Relaxed structures: Au2ZnAt4

Films of Au2ZnAt4 with (101) faces were cut to different thicknesses. Each has the bulk's composition, and bare surfaces. Indices refer to the conventional cell of the ordered crystal (I-42m). The in-plane lattice was held at the bulk's, and all atoms relaxed.

The (101) surface of Au2ZnAt4 (I-42m), 5.7 Å film, relaxed in PBEsol (VASP):
7
Lattice="7.5873 -0.0005 0 -2.7606 5.8545 0 0 0 17.2178" pbc="T T F"
At 1.025 5.493 6.224
Au 2.32 1.039 7.919
At 4.654 4.358 7.884
Zn 2.037 4.616 8.609
Au 4.616 2.121 9.299
At 0.57 2.433 9.334
At 4.764 0.1 10.994

The (101) surface of Au2ZnAt4 (I-42m), 11.4 Å film, relaxed in PBEsol (VASP):
14
Lattice="7.5873 -0.0005 0 -2.7606 5.8545 0 0 0 22.9256" pbc="T T F"
At 0.928 5.717 6.356
At 4.528 3.912 7.686
Au 1.431 0.238 7.868
Zn 2.05 4.645 8.529
At 0.926 2.345 9.52
Au 5.75 2.916 10.013
At 4.491 0.441 10.671
At -1.825 4.619 12.254
Au 3.053 5.222 12.912
At 1.736 2.727 13.405
Zn -0.754 3.323 14.397
Au 3.04 0.997 15.058
At 5.822 0.944 15.239
At -0.868 4.87 16.57

The (101) surface of Au2ZnAt4 (I-42m), 17.1 Å film, relaxed in PBEsol (VASP):
21
Lattice="7.5873 -0.0005 0 -2.7606 5.8545 0 0 0 28.6334" pbc="T T F"
At 0.864 5.571 6.325
At 4.535 3.911 7.652
Au 1.472 0.238 7.945
Zn 2.051 4.594 8.507
At 0.98 2.317 9.616
Au 5.799 2.92 9.947
At 4.518 0.439 10.607
At -1.794 4.646 12.193
Au 3.055 5.099 12.794
At 1.804 2.672 13.564
Zn -0.724 3.317 14.317
At 5.752 0.956 15.07
Au 3.083 1.534 15.839
At -1.069 4.988 16.441
At 2.987 3.295 18.027
Au 0.259 3.885 18.686
At 6.55 1.365 19.018
Zn 4.111 1.988 20.127
Au -2.507 5.518 20.688
At 0.298 5.491 20.981
At 4.113 3.525 22.308
